Relaxed structures from a DFT study of these cases:
- (cyclopentadienyl)tris(dimethylamido)hafnium adsorbed on a full inhibitor layer of pyrrole (bound by pyrrole + OH* → C4H4N* + H2O; 3.3 per nm²) on amorphous HfO2 with 6.7 OH per nm²
- the reaction [C4H4N]* + HfCp(NMe2)3 → NMe2* + [C4H4N]Hf(C5H5)(NMe2)2 (HfCp(NMe2)3 = (cyclopentadienyl)tris(dimethylamido)hafnium) at a full inhibitor layer of pyrrole (bound by pyrrole + OH* → C4H4N* + H2O; 3.3 per nm²) on amorphous HfO2 with 6.7 OH per nm²
- the reaction O-H* + HfCp(NMe2)3 → O-Hf(C5H5)(NMe2)2* + HNMe2 (HfCp(NMe2)3 = (cyclopentadienyl)tris(dimethylamido)hafnium) at a full inhibitor layer of pyrrole (bound by pyrrole + OH* → C4H4N* + H2O; 3.3 per nm²) on amorphous HfO2 with 6.7 OH per nm²
- (cyclopentadienyl)tris(dimethylamido)hafnium adsorbed on a full inhibitor layer of pyrrole (bound by pyrrole + OH* → C4H4N* + H2O; 3.3 per nm²), less one molecule per cell, on amorphous HfO2 with 6.7 OH per nm²
- the reaction [C4H4N]* + HfCp(NMe2)3 → NMe2* + [C4H4N]Hf(C5H5)(NMe2)2 (HfCp(NMe2)3 = (cyclopentadienyl)tris(dimethylamido)hafnium) at a full inhibitor layer of pyrrole (bound by pyrrole + OH* → C4H4N* + H2O; 3.3 per nm²), less one molecule per cell, on amorphous HfO2 with 6.7 OH per nm²
- the reaction O-H* + HfCp(NMe2)3 → O-Hf(C5H5)(NMe2)2* + HNMe2 (HfCp(NMe2)3 = (cyclopentadienyl)tris(dimethylamido)hafnium) at a full inhibitor layer of pyrrole (bound by pyrrole + OH* → C4H4N* + H2O; 3.3 per nm²), less one molecule per cell, on amorphous HfO2 with 6.7 OH per nm²

They can include metastable forms and reference structures, such as a clean host or a free molecule. Learned potentials proposed many of the starting structures, and made any amorphous part.

A slab (C21H39Hf29N5O60), relaxed in r2SCAN+rVV10 with the first 49 atoms held:
154
Lattice="11.0452 0 0 -0.3012 10.8186 0 0 0 32.5" pbc="T T F"
H 3.936 6.808 6
O 4.147 7.473 6.655
H 0.503 1.544 7.021
H 2.618 3.776 7.005
O 1.034 0.885 7.479
O 1.971 3.436 7.627
H 6.892 8.544 7.691
O 1.544 9.102 7.869
O 9.528 8.735 8.066
Hf 3.057 7.979 8.209
H 4.377 10.627 8.22
O 2.018 6.307 8.3
O 4.565 9.685 8.312
O 6.901 8.257 8.61
Hf -0.088 9.996 8.559
O 10.165 4.413 8.75
Hf 2.333 1.742 8.914
O 4.261 1.958 8.916
Hf 1.026 4.792 8.981
H 6.879 6.044 8.958
O 9.872 0.572 9.287
O 6.962 5.309 9.578
O 7.571 2.533 9.751
Hf 8.725 8.243 9.782
O 1.72 0.124 9.932
Hf 5.617 9.168 10.042
O 1.548 3.061 10.13
Hf 8.717 4.309 10.109
O 3.958 7.954 10.117
Hf 5.618 2.347 10.356
O 9.403 6.454 10.389
O 10.53 9.066 10.431
O 5.564 0.263 10.567
Hf 8.797 1.012 10.78
O 7.66 9.826 10.836
O 0.983 5.385 10.872
O 5.046 4.194 10.951
O 6.887 7.56 10.973
O 9.74 2.813 11.216
Hf 6.206 5.764 11.69
O 1.466 8.172 11.661
Hf 0.733 10.249 11.7
Hf -0.152 6.857 11.828
Hf 0.517 3.438 11.92
O 7.726 4.499 11.956
O 4.279 2.079 12.061
O 6.846 1.814 12.203
Hf 3.387 7.977 12.179
O 5.192 9.052 12.168
O 9.997 0.186 12.244
O 1.024 1.502 12.351
O 4.176 6.148 12.359
O 10.267 5.04 12.581
O 2.835 10.203 12.597
Hf 5.107 0.297 12.691
Hf 4.034 3.975 12.781
O 9.386 8.124 12.79
Hf 7.343 8.667 12.777
O 2.044 4.116 13.157
O 6.783 6.845 13.447
Hf 7.419 3.17 13.57
O 5.785 4.328 13.608
O 6.632 10.419 13.57
O 0.455 9.926 13.721
O 0.397 6.852 13.868
Hf 10.785 1.081 13.977
O -0.044 3.163 14.185
O 8.852 1.765 14.26
O 3.029 8.12 14.27
O 3.803 2.829 14.554
Hf 10.263 5.131 14.56
O 4.408 0.225 14.731
Hf 10.116 8.608 14.716
O 8.287 4.715 14.776
Hf 2.224 10.112 14.786
O 7.897 8.684 14.952
O 1.564 1.264 15.072
O 6.552 1.878 15.122
Hf 1.889 3.364 15.078
Hf 7.919 0.189 15.169
O 3.229 5.28 15.248
H 4.916 7.138 15.24
O 9.613 10.526 15.337
Hf 7.521 6.564 15.401
Hf 1.847 6.861 15.352
O 9.552 6.821 15.566
O 0.799 5.033 15.815
O 0.884 8.601 15.81
Hf 4.757 1.871 15.944
O 5.451 6.75 15.954
H 9.156 3.364 16.556
O 5.604 3.736 16.799
H 6.544 3.973 16.809
O 3.095 3.236 16.925
Hf 4.26 5.292 16.916
N 2.541 10.467 16.971
H 10.837 3.077 17.089
N 7.212 0.003 17.203
O 2.903 6.95 17.169
O 7.47 5.856 17.286
C 9.774 3.006 17.386
H 6.623 8.706 17.398
H 4.621 10.573 17.43
H 9.569 1.931 17.516
H 0.488 10.406 17.466
C 3.956 0.228 17.6
H 7.327 2.058 17.846
H 2.818 2.942 17.808
H 0.259 6.718 17.791
H 2.832 7.664 17.808
H 9.276 8.514 17.791
C 1.481 10.704 17.769
C 6.635 9.663 17.898
C 7.083 1.042 18.114
N 9.518 3.746 18.594
C 10.667 6.972 18.622
C 9.598 7.895 18.617
C 3.541 0.751 18.842
C 2.162 0.571 18.926
Hf 8.581 5.553 18.889
N 3.918 5.07 19.036
H 5.103 3.301 19.248
C 6.341 9.957 19.212
C 6.754 0.539 19.355
H 0.359 3.276 19.449
H 4.185 1.182 19.587
H 2.494 6.576 19.597
H 1.511 0.876 19.731
C 10.327 3.196 19.67
C 4.329 3.915 19.68
H 10.092 2.132 19.826
C 2.991 5.661 19.871
C 10.734 6.389 19.911
C 9.001 7.877 19.898
H 6.042 9.251 19.972
H 6.24 6.896 20.143
H 0.399 5.639 20.218
H 8.166 8.483 20.206
H 6.606 1.117 20.254
N 7.262 5.07 20.363
H 10.146 3.711 20.616
C 9.703 6.945 20.697
H 7.915 3.136 20.845
C 3.671 3.778 20.88
C 6.422 6.125 20.898
C 2.819 4.905 21.007
H 5.443 5.735 21.198
C 7.373 3.969 21.295
H 3.801 2.978 21.594
H 6.378 3.61 21.588
H 9.476 6.696 21.723
H 2.169 5.139 21.837
H 6.876 6.615 21.777
H 7.897 4.257 22.224

A slab (C23H46Hf29N6O60), relaxed in r2SCAN+rVV10 with the first 49 atoms held:
164
Lattice="11.0452 0 0 -0.3012 10.8186 0 0 0 32.5" pbc="T T F"
H 3.936 6.808 6
O 4.147 7.473 6.655
H 0.503 1.544 7.021
H 2.618 3.776 7.005
O 1.034 0.885 7.479
O 1.971 3.436 7.627
H 6.892 8.544 7.691
O 1.544 9.102 7.869
O 9.528 8.735 8.066
Hf 3.057 7.979 8.209
H 4.377 10.627 8.22
O 2.018 6.307 8.3
O 4.565 9.685 8.312
O 6.901 8.257 8.61
Hf -0.088 9.996 8.559
O 10.165 4.413 8.75
Hf 2.333 1.742 8.914
O 4.261 1.958 8.916
Hf 1.026 4.792 8.981
H 6.879 6.044 8.958
O 9.872 0.572 9.287
O 6.962 5.309 9.578
O 7.571 2.533 9.751
Hf 8.725 8.243 9.782
O 1.72 0.124 9.932
Hf 5.617 9.168 10.042
O 1.548 3.061 10.13
Hf 8.717 4.309 10.109
O 3.958 7.954 10.117
Hf 5.618 2.347 10.356
O 9.403 6.454 10.389
O 10.53 9.066 10.431
O 5.564 0.263 10.567
Hf 8.797 1.012 10.78
O 7.66 9.826 10.836
O 0.983 5.385 10.872
O 5.046 4.194 10.951
O 6.887 7.56 10.973
O 9.74 2.813 11.216
Hf 6.206 5.764 11.69
O 1.466 8.172 11.661
Hf 0.733 10.249 11.7
Hf -0.152 6.857 11.828
Hf 0.517 3.438 11.92
O 7.726 4.499 11.956
O 4.279 2.079 12.061
O 6.846 1.814 12.203
Hf 3.387 7.977 12.179
O 5.192 9.052 12.168
O 9.993 0.188 12.241
O 1.024 1.51 12.354
O 4.187 6.15 12.364
O 10.271 5.032 12.608
O 2.819 10.185 12.588
Hf 5.112 0.298 12.681
Hf 7.372 8.715 12.742
Hf 4.013 3.976 12.774
O 9.396 8.125 12.782
O 2.033 4.157 13.188
O 6.841 6.853 13.395
Hf 7.402 3.181 13.582
O 5.769 4.351 13.61
O 6.631 10.439 13.553
O 0.447 9.893 13.705
O 0.378 6.851 13.91
Hf 10.798 1.08 13.983
O 8.855 1.786 14.249
O -0.026 3.155 14.258
O 3.021 8.08 14.257
O 3.766 2.827 14.515
Hf 10.239 5.136 14.593
O 4.396 0.205 14.67
Hf 10.134 8.596 14.732
O 8.249 4.724 14.832
Hf 2.215 10.089 14.765
O 7.899 8.724 14.905
O 1.563 1.181 15.065
O 6.529 1.884 15.139
H 4.814 7.598 15.069
Hf 7.939 0.222 15.152
Hf 1.904 3.364 15.154
Hf 7.442 6.666 15.295
O 9.622 10.53 15.313
Hf 1.885 6.819 15.413
O 3.266 5.233 15.487
O 9.467 6.835 15.591
O 5.419 7.222 15.73
O 0.893 8.591 15.833
Hf 4.669 1.84 15.913
O 0.774 5.037 15.86
H 6.343 3.763 16.478
O 5.412 3.684 16.717
O 2.92 2.698 16.916
Hf 4.59 5.638 16.945
N 2.793 10.328 16.956
H 4.944 10.316 17.019
O 3.01 7.152 17.138
O 6.763 5.933 17.161
N 7.529 0.144 17.268
C 4.036 10.704 17.465
H 2.519 2.161 17.615
H 7.551 2.267 17.575
H 3.023 8.016 17.564
H 0.834 10.446 17.747
H 7.353 5.472 17.784
H 7.432 8.885 17.756
H 10.564 6.073 17.887
C 1.887 10.61 17.926
C 7.678 1.293 18.023
C 7.486 9.905 18.11
H 9.365 3.706 18.493
C 9.8 5.906 18.629
C 4.188 0.374 18.766
C 9.161 4.673 18.929
N 4.018 5.19 18.869
C 2.813 0.333 19.051
H 5.702 3.927 19.093
H 2.187 6.21 19.079
C 8.019 0.966 19.319
H 4.996 0.699 19.405
C 7.786 10.37 19.373
C 9.246 6.852 19.46
H 9.451 7.911 19.51
C 4.783 4.199 19.61
C 2.792 5.464 19.589
H 5.404 8.579 19.633
H 4.199 3.274 19.749
H 2.184 4.55 19.69
C 8.252 4.936 19.938
H 2.322 0.654 19.958
H 8.204 1.663 20.123
H 5.568 6.922 20.23
H 7.998 9.76 20.239
N 8.294 6.275 20.276
H 7.577 4.264 20.445
C 5.266 7.94 20.516
H 5.061 4.573 20.606
H 2.996 5.82 20.611
H 4.195 7.896 20.751
H 5.768 10.482 21.246
H 10.366 8.262 21.732
N 6.038 8.435 21.654
Hf 7.425 7.054 22.085
C 5.606 9.753 22.05
H 4.533 9.756 22.286
C 9.69 8.097 22.556
H 6.504 3.4 22.673
H 8.558 10.004 22.676
H 4.364 4.666 22.761
N 6.306 5.501 22.762
H 4.429 6.436 22.834
H 8.017 4.278 22.914
H 6.148 10.09 22.934
C 8.74 9.01 23.055
C 6.953 4.272 23.173
C 4.917 5.522 23.174
H 10.174 6.007 23.154
C 9.586 6.9 23.309
C 8.041 8.381 24.116
H 6.87 4.107 24.259
H 4.824 5.47 24.27
C 8.576 7.081 24.283
H 7.238 8.812 24.695
H 8.253 6.351 25.01

A slab (C10H25Hf28N3O60), relaxed in r2SCAN+rVV10 with the first 49 atoms held:
126
Lattice="11.0452 0 0 -0.3012 10.8186 0 0 0 32.5" pbc="T T F"
H 3.936 6.808 6
O 4.147 7.473 6.655
H 0.503 1.544 7.021
H 2.618 3.776 7.005
O 1.034 0.885 7.479
O 1.971 3.436 7.627
H 6.892 8.544 7.691
O 1.544 9.102 7.869
O 9.528 8.735 8.066
Hf 3.057 7.979 8.209
H 4.377 10.627 8.22
O 2.018 6.307 8.3
O 4.565 9.685 8.312
O 6.901 8.257 8.61
Hf -0.088 9.996 8.559
O 10.165 4.413 8.75
Hf 2.333 1.742 8.914
O 4.261 1.958 8.916
Hf 1.026 4.792 8.981
H 6.879 6.044 8.958
O 9.872 0.572 9.287
O 6.962 5.309 9.578
O 7.571 2.533 9.751
Hf 8.725 8.243 9.782
O 1.72 0.124 9.932
Hf 5.617 9.168 10.042
O 1.548 3.061 10.13
Hf 8.717 4.309 10.109
O 3.958 7.954 10.117
Hf 5.618 2.347 10.356
O 9.403 6.454 10.389
O 10.53 9.066 10.431
O 5.564 0.263 10.567
Hf 8.797 1.012 10.78
O 7.66 9.826 10.836
O 0.983 5.385 10.872
O 5.046 4.194 10.951
O 6.887 7.56 10.973
O 9.74 2.813 11.216
Hf 6.206 5.764 11.69
O 1.466 8.172 11.661
Hf 0.733 10.249 11.7
Hf -0.152 6.857 11.828
Hf 0.517 3.438 11.92
O 7.726 4.499 11.956
O 4.279 2.079 12.061
O 6.846 1.814 12.203
Hf 3.387 7.977 12.179
O 5.192 9.052 12.168
O 9.986 0.187 12.245
O 1.02 1.506 12.35
O 4.186 6.15 12.364
O 10.271 5.033 12.599
O 2.822 10.186 12.592
Hf 5.103 0.297 12.686
Hf 7.373 8.723 12.735
Hf 4.016 3.974 12.777
O 9.395 8.12 12.781
O 2.039 4.161 13.186
O 6.831 6.86 13.385
Hf 7.399 3.178 13.587
O 5.77 4.357 13.616
O 6.628 10.442 13.555
O 0.445 9.894 13.705
O 0.374 6.851 13.91
Hf 10.794 1.081 13.983
O -0.025 3.159 14.244
O 8.851 1.791 14.263
O 3.022 8.072 14.261
O 3.774 2.826 14.523
Hf 10.247 5.137 14.583
O 4.399 0.2 14.689
Hf 10.136 8.596 14.73
O 8.258 4.731 14.814
Hf 2.212 10.088 14.772
O 7.903 8.718 14.89
O 1.56 1.186 15.057
H 4.814 7.6 15.099
Hf 7.93 0.218 15.156
O 6.526 1.895 15.164
Hf 1.907 3.369 15.152
Hf 7.46 6.665 15.266
O 9.616 10.529 15.314
Hf 1.882 6.813 15.425
O 3.253 5.212 15.53
O 9.473 6.832 15.61
O 5.432 7.219 15.746
O 0.89 8.591 15.826
Hf 4.66 1.84 15.935
O 0.766 5.033 15.857
H 6.311 3.738 16.571
O 5.373 3.681 16.785
O 2.892 2.713 16.926
Hf 4.613 5.681 16.955
N 2.724 10.363 16.964
O 6.816 5.937 17.131
O 2.998 7.17 17.137
N 7.449 0.031 17.243
H 4.869 10.372 17.154
C 3.933 10.767 17.537
H 2.471 2.135 17.582
H 2.96 8.012 17.603
H 7.203 8.735 17.578
H 0.723 10.448 17.646
H 7.446 2.118 17.735
H 7.314 5.427 17.773
C 1.762 10.631 17.88
C 7.216 9.717 18.026
C 7.461 1.106 18.113
C 4 0.429 18.83
C 2.614 0.366 19.037
N 4.454 5.484 18.97
H 5 7.52 19.083
H 3.973 3.465 19.194
C 7.536 0.66 19.414
C 7.262 10.064 19.358
H 4.763 0.757 19.519
C 4.603 6.714 19.716
C 4.039 4.374 19.792
H 2.069 0.67 19.918
H 3.649 7.072 20.134
H 7.308 9.381 20.193
H 7.565 1.278 20.299
H 3.054 4.547 20.255
H 4.753 4.193 20.61
H 5.309 6.598 20.551
